Relaxed surfaces of InTa2C (R-3m)

Miller indices refer to the conventional cell with roughly a = 3.1 Å, c = 44.9 Å. A slab's termination, or an adsorbate's site, needn't be the most stable one. Unless it was free, the lattice is the bulk crystal's, which may come from another functional.

A (0001) slab (2 C, 2 In and 4 Ta atoms), relaxed in RPBE:
8
Lattice="3.1719 0 0 -1.5859 2.7469 0 0 0 27.2025" pbc="T T F"
In 0 0 7.368
Ta 0 1.831 9.903
C 1.586 0.916 11.132
Ta 0 0 12.363
Ta 0 1.831 14.84
C 1.586 0.916 16.071
Ta 0 0 17.3
In 0 1.831 19.834

A (0001) slab with CO added as an adsorbate (9 C, 8 In, 1 O and 16 Ta atoms), relaxed in RPBE with the first 16 atoms held:
34
Lattice="6.3437 0 0 -3.1719 5.4938 0 0 0 27.2025" pbc="T T F"
In 0 0 6.118
In 3.172 0 6.118
In -1.586 2.747 6.118
In 1.586 2.747 6.118
Ta 0 1.831 8.653
Ta 3.172 1.831 8.653
Ta -1.586 4.578 8.653
Ta 1.586 4.578 8.653
C 1.586 0.916 9.882
C 4.758 0.916 9.882
C 0 3.663 9.882
C 3.172 3.663 9.882
Ta 0 0 11.113
Ta 3.172 0 11.113
Ta -1.586 2.747 11.113
Ta 1.586 2.747 11.113
Ta 0 1.831 13.585
Ta 3.172 1.831 13.585
Ta -1.586 4.578 13.585
Ta 1.586 4.578 13.585
C 1.586 0.916 14.812
C 4.758 0.916 14.812
C 0 3.663 14.812
C 3.172 3.663 14.812
Ta 0 0 16.04
Ta 3.172 0 16.039
Ta -1.586 2.747 16.039
Ta 1.586 2.747 16.039
In 0 1.832 18.573
In 3.172 1.832 18.574
In -1.586 4.578 18.573
In 1.586 4.578 18.573
C -0.03 2.039 23.376
O -0.148 3.055 23.881
